Relaxed surfaces of PaTe3Cu2 (Cmcm)

Miller indices refer to the conventional cell with roughly a = 4.1 Å, b = 14.4 Å, c = 10.0 Å. A slab's termination, or an adsorbate's site, needn't be the most stable one. Unless it was free, the lattice is the bulk crystal's, which may come from another functional.

A (001) slab (8 Cu, 4 Pa and 12 Te atoms, net moment 4 μB), relaxed in r2SCAN+rVV10:
24
Lattice="4.2493 0 0 2.1246 7.1466 0 0 0 33.9824" pbc="T T F"
Te 4.24 4.335 7.437
Cu 3.862 6.243 8.941
Te 4.256 0.995 9.299
Pa 2.154 3.427 9.538
Cu 2.188 0.49 10.83
Te 4.261 5.008 11.321
Te 2.127 2.213 12.705
Cu 4.247 6.819 13.2
Pa 4.259 3.724 14.532
Te 2.122 6.045 14.507
Cu 4.247 6.829 15.788
Te 2.124 2.194 16.34
Te 4.25 4.953 17.642
Cu 2.127 0.318 18.194
Te 4.252 1.102 19.476
Pa 2.115 3.423 19.45
Cu 2.127 0.327 20.782
Te 4.247 4.934 21.278
Te 2.113 2.139 22.661
Cu 4.186 6.657 23.153
Pa 4.22 3.719 24.445
Te 2.118 6.151 24.684
Cu 2.512 0.904 25.042
Te 2.134 2.811 26.545

A (023) slab (16 Cu, 8 Pa and 24 Te atoms, net moment 6.4 μB), relaxed in r2SCAN+rVV10 with the first 18 atoms held:
48
Lattice="4.2493 0 0 2.1246 23.6144 0 0 0 28.8552" pbc="T T F"
Cu 4.249 20.259 11.983
Pa 4.249 23.611 12.118
Cu 4.249 4.208 12.65
Cu 2.125 11.108 13.21
Pa 4.249 15.319 13.741
Cu 4.249 18.672 13.876
Te 2.125 4.379 14.141
Te 2.125 8.635 14.105
Te 4.249 0.623 14.409
Te 4.249 21.181 14.446
Te 2.125 17.426 14.714
Te 2.125 13.169 14.75
Cu 4.249 3.133 14.979
Pa 4.249 6.485 15.114
Cu 2.125 10.697 15.646
Cu 4.249 17.596 16.205
Pa 2.125 21.808 16.737
Cu 4.249 1.546 16.872
Te 4.318 23.598 6.774
Pa 4.316 1.414 8.409
Te 2.255 3.922 8.354
Te 4.031 8.531 8.45
Cu 3.229 6.213 8.987
Cu 4.303 23.215 9.351
Cu 4.427 4.296 9.958
Te 2.142 21.838 10.591
Pa 2.055 8.722 10.752
Cu 2.093 12.42 11.206
Te 4.266 2.099 11.323
Te 4.214 6.495 11.529
Te 4.22 11.003 11.49
Te 2.123 14.879 11.476
Te 4.247 17.836 11.451
Te 4.191 15.265 17.179
Te 4.245 3.973 17.402
Te 2.117 6.939 17.378
Te 4.18 10.823 17.431
Te 4.266 19.665 17.58
Cu 2.047 9.398 17.655
Pa 2.014 13.114 18.11
Te 4.275 23.6 18.257
Cu 4.968 17.269 18.699
Cu 2.897 15.875 19.544
Cu 2.191 22.264 19.499
Te 3.955 13.644 20.353
Pa 4.338 20.512 20.427
Te 2.21 18.085 20.624
Te 2.209 21.912 22.083
